Relaxed surfaces of YTi4N6 (Cmcm)

Miller indices refer to the conventional cell with roughly a = 3.0 Å, b = 10.0 Å, c = 15.5 Å. A slab's termination, or an adsorbate's site, needn't be the most stable one. Unless it was free, the lattice is the bulk crystal's, which may come from another functional.

A (130) slab (60 N, 40 Ti and 10 Y atoms), relaxed in r2SCAN:
110
Lattice="6.7231 0 0 0 15.4035 0 0 0 26.6632" pbc="T T F"
Y 1.187 3.851 7.684
N 3.445 3.851 7.658
N 5.956 2.352 8.025
N 5.956 5.35 8.025
Ti 3.934 2.102 8.31
Ti 3.934 5.6 8.31
N 2.007 1.296 8.523
N 2.007 6.406 8.523
Ti 6.597 0.782 8.806
Ti 6.597 6.92 8.806
N 4.684 0.005 8.94
N 4.684 7.697 8.94
Ti 2.66 8.261 9.27
N 0.654 8.886 9.344
N 0.654 14.219 9.344
Ti 2.66 14.844 9.27
Ti 5.394 9.665 9.639
Ti 5.394 13.44 9.639
N 3.413 10.01 9.723
N 3.413 13.095 9.723
Y 1.646 11.553 9.822
N 6.02 11.553 9.762
N 1.388 3.851 9.903
Y 5.834 3.851 9.902
N 3.927 2.439 10.227
N 3.927 5.262 10.227
Ti 1.86 2.091 10.431
Ti 1.86 5.611 10.431
N 6.645 1.346 10.699
N 6.645 6.356 10.699
Ti 4.649 0.779 10.923
Ti 4.649 6.923 10.923
N 2.645 0.036 11.117
N 2.645 7.665 11.117
Ti 0.683 8.477 11.349
Ti 0.683 14.628 11.349
N 5.394 9.028 11.486
N 5.394 14.078 11.486
Ti 3.404 9.799 11.765
Ti 3.404 13.306 11.765
N 1.417 10.135 11.897
N 1.417 12.97 11.897
Y 3.773 3.851 12.18
N 6.078 3.851 12.216
N 3.959 11.553 12.198
Y 6.278 11.553 12.187
N 1.902 2.414 12.503
N 1.902 5.288 12.503
Ti 6.57 2.069 12.634
Ti 6.57 5.633 12.634
N 4.637 1.291 12.939
N 4.637 6.411 12.939
Ti 2.611 0.752 13.072
Ti 2.611 6.95 13.072
N 0.636 0 13.332
N 0.636 7.702 13.332
Ti 5.383 8.454 13.591
Ti 5.383 14.652 13.591
N 3.357 8.992 13.724
N 3.357 14.113 13.724
Ti 1.424 9.77 14.029
Ti 1.424 13.335 14.029
N 6.092 10.116 14.16
N 6.092 12.99 14.16
N 1.916 11.553 14.447
Y 1.716 3.851 14.477
N 4.035 3.851 14.465
Y 4.222 11.553 14.484
N 6.577 2.433 14.766
N 6.577 5.269 14.766
Ti 4.59 2.097 14.898
Ti 4.59 5.604 14.898
N 2.6 1.326 15.177
N 2.6 6.376 15.177
Ti 0.588 0.775 15.315
Ti 0.588 6.926 15.315
N 5.35 7.738 15.547
N 5.35 15.367 15.547
Ti 3.345 8.48 15.74
Ti 3.345 14.625 15.74
N 1.349 9.048 15.964
N 1.349 14.057 15.964
Ti 6.135 9.793 16.232
Ti 6.135 13.312 16.232
N 4.067 10.141 16.436
N 4.067 12.964 16.436
Y 6.348 3.851 16.841
Y 2.16 11.553 16.761
N 6.606 11.553 16.761
N 4.581 2.308 16.94
N 1.975 3.851 16.901
N 4.581 5.394 16.94
Ti 2.6 1.963 17.024
Ti 2.6 5.738 17.024
N 0.617 1.185 17.319
N 0.617 6.517 17.319
Ti 5.334 0.559 17.393
Ti 5.334 7.142 17.393
N 3.31 7.706 17.723
N 3.31 15.399 17.723
Ti 1.397 8.484 17.857
Ti 1.397 14.621 17.857
N 5.987 8.998 18.14
N 5.987 14.107 18.14
Ti 4.061 9.804 18.354
Ti 4.061 13.301 18.354
N 2.038 10.054 18.638
N 2.038 13.051 18.638
Y 0.084 11.553 18.979
N 4.549 11.553 19.005
